Relaxed structures from a DFT study of an interstitial O2 molecule in amorphous In-Ga-Zn oxide (In:Ga:Zn = 2:1:1)

They can include metastable forms and reference structures, such as a clean host or a free molecule. Learned potentials proposed many of the starting structures, and made any amorphous part.

A periodic cell (Ga18In36O101Zn18, charge -2), relaxed in HSE06:
173
Lattice="12.9428 0 0 0 12.9428 0 0 0 12.9428" pbc="T T T"
O 8.811 11.658 0.015
O 7.055 8.89 0.131
O 9.245 4.012 0.161
O 1.922 2.736 0.318
In 12.477 9.31 0.501
O 2.489 12.557 0.518
O 10.188 0.985 0.649
O 9.992 8.678 0.691
Zn 5.539 10.079 0.693
In 3.655 1.38 0.825
In 1.501 6.263 0.946
Zn 7.048 7.135 0.851
Zn 8.536 9.951 0.906
O 12.33 3.001 1
In 4.986 4.902 1.134
O 3.732 9.544 1.234
O 11.331 11.243 1.239
O 6.145 11.761 1.369
Ga 8.828 4.543 1.918
Zn 2.736 11.197 1.863
Zn 9.384 12.409 1.9
In 7.1 2.062 2.045
O 5.518 6.862 2.012
O 12.437 7.787 1.972
O 0.917 10.314 2.007
Ga 1.004 2.953 2.082
O 10.793 5.217 2.08
In 10.902 2.066 2.233
O 6.845 4.204 2.202
O 8.356 6.373 2.2
In 10.341 7.289 2.23
O 5.077 1.811 2.384
O 1.094 4.796 2.462
Ga 12.471 11.5 2.646
O 2.334 7.159 2.656
O 2.395 1.916 2.788
O 9.065 2.892 2.768
O 8.479 10.657 2.8
O 7.82 0.309 2.922
O 3.89 4.819 2.892
In 4.198 8.174 3.031
Ga 6.747 11.558 3.084
In 1.005 8.668 3.246
O 0.39 0.006 3.279
O 10.589 0.312 3.419
Zn 12.167 4.632 3.393
O 5.51 9.866 3.397
O 12.463 2.685 3.542
O 3.166 12.104 3.516
In 6.578 5.833 3.614
Ga 2.309 5.469 3.839
In 4.138 3 3.857
O 11.783 10.406 3.935
Ga 2.065 0.525 3.998
O 10.136 7.911 4.208
O 2.823 9.233 4.529
In 9.705 10.168 4.454
O 5.384 7.239 4.633
In 8.904 0.893 4.651
O 12.863 5.651 4.815
O 6.077 12.021 4.774
In 12.183 0.897 4.879
O 2.478 3.938 4.887
Zn 6.351 8.858 4.861
In 4.122 10.914 4.933
O 5.657 4.396 5.031
Zn 11.67 7.231 5.131
O 0.278 8.411 5.101
O 7.271 2.053 5.272
O 8.551 4.797 5.338
O 2.778 6.631 5.274
O 7.866 6.093 5.359
Zn 5.777 0.845 5.481
O 4.061 1.683 5.471
O 8.036 9.347 5.505
O 1.26 1.142 5.612
Ga 12.492 10.149 5.749
O 8.899 11.968 5.65
O 10.473 1.697 5.805
Zn 8.995 7.662 5.855
Ga 7.146 3.733 5.978
In 4.484 5.82 6.098
O 12.384 12.035 6.101
Ga 2.071 8.242 6.172
O 10.77 9.765 6.311
O 5.465 9.93 6.345
O 2.98 11.917 6.456
In 2.404 2.774 6.553
Ga 0.153 5.527 6.632
In 7.244 11.028 6.721
O 11.547 6.55 6.98
Zn 10.361 11.55 6.992
Zn 1.112 12.38 6.999
O 0.874 9.662 7.06
O 1.282 6.834 7.381
O 5.929 12.884 7.414
O 3.662 4.411 7.532
O 5.464 6.97 7.527
Ga 10.062 1.699 7.582
O 0.804 4.08 7.578
O 6.836 4.308 7.734
O 3.258 8.787 7.653
Ga 4.022 12.815 7.668
O 8.851 7.655 7.775
Ga 5.075 8.788 7.781
O 8.238 1.805 8.006
Zn 12.757 8.088 7.985
O 2.928 1.378 8.1
O 10.5 0.047 8.232
O 8.777 10.803 8.25
In 7.289 6.392 8.328
O 10.527 3.248 8.381
Zn 2.267 5.464 8.496
Zn 5.098 3.69 8.633
Zn 10.559 6.379 8.688
Ga 6.854 0.885 8.799
Ga 9.327 9.129 8.809
In 2.197 10.207 8.823
O 0.093 1.625 8.914
Zn 8.577 3.585 8.9
O 6.38 9.372 8.865
O 11.121 8.659 8.975
O 3.897 11.535 8.965
O 0.596 11.667 8.973
In 12.337 3.679 9.303
O 8.954 5.467 9.341
O 5.526 1.956 9.421
Ga 1.824 1.495 9.564
O 12.233 5.763 9.597
In 11.978 0.059 9.704
O 0.955 8.651 9.699
Zn 9.157 12.215 9.739
O 7.387 12.827 10.242
O 2.421 5.888 10.348
O 6.73 6.775 10.306
In 12.33 9.895 10.262
O 1.46 3.099 10.503
O 4.719 4.281 10.489
O 10.84 11.289 10.486
O 8.809 8.871 10.63
O 10.138 0.739 10.841
O 7.838 3.325 10.78
O 2.42 0.396 10.855
In 0.555 6.863 10.878
In 6.597 9.012 10.873
In 4.22 12.086 10.908
In 4.822 6.245 11.129
O 2.636 10.707 11.189
O 11.445 3.319 11.297
In 8.098 5.362 11.345
O 4.589 8.241 11.29
In 5.914 2.528 11.437
In 2.857 4.092 11.675
O 11.801 8.327 11.655
O 5.749 10.838 11.702
O 12.798 0.346 11.774
Ga 9.988 8.099 11.828
In 9.299 2.199 11.998
Ga 1.432 12.121 11.958
O 5.017 0.627 12.116
In 0.176 2.346 12.125
O 9.796 6.313 12.085
O 0.137 10.762 12.072
In 3.008 9.024 12.271
In 10.871 12.284 12.399
In 6.941 12.509 12.43
O 0.213 5.467 12.478
O 6.405 5.648 12.623
O 1.329 7.996 12.683
In 11.22 4.825 12.812
O 7.383 1.646 12.918
O 4.533 3.181 12.894
O 3.37 5.734 12.911
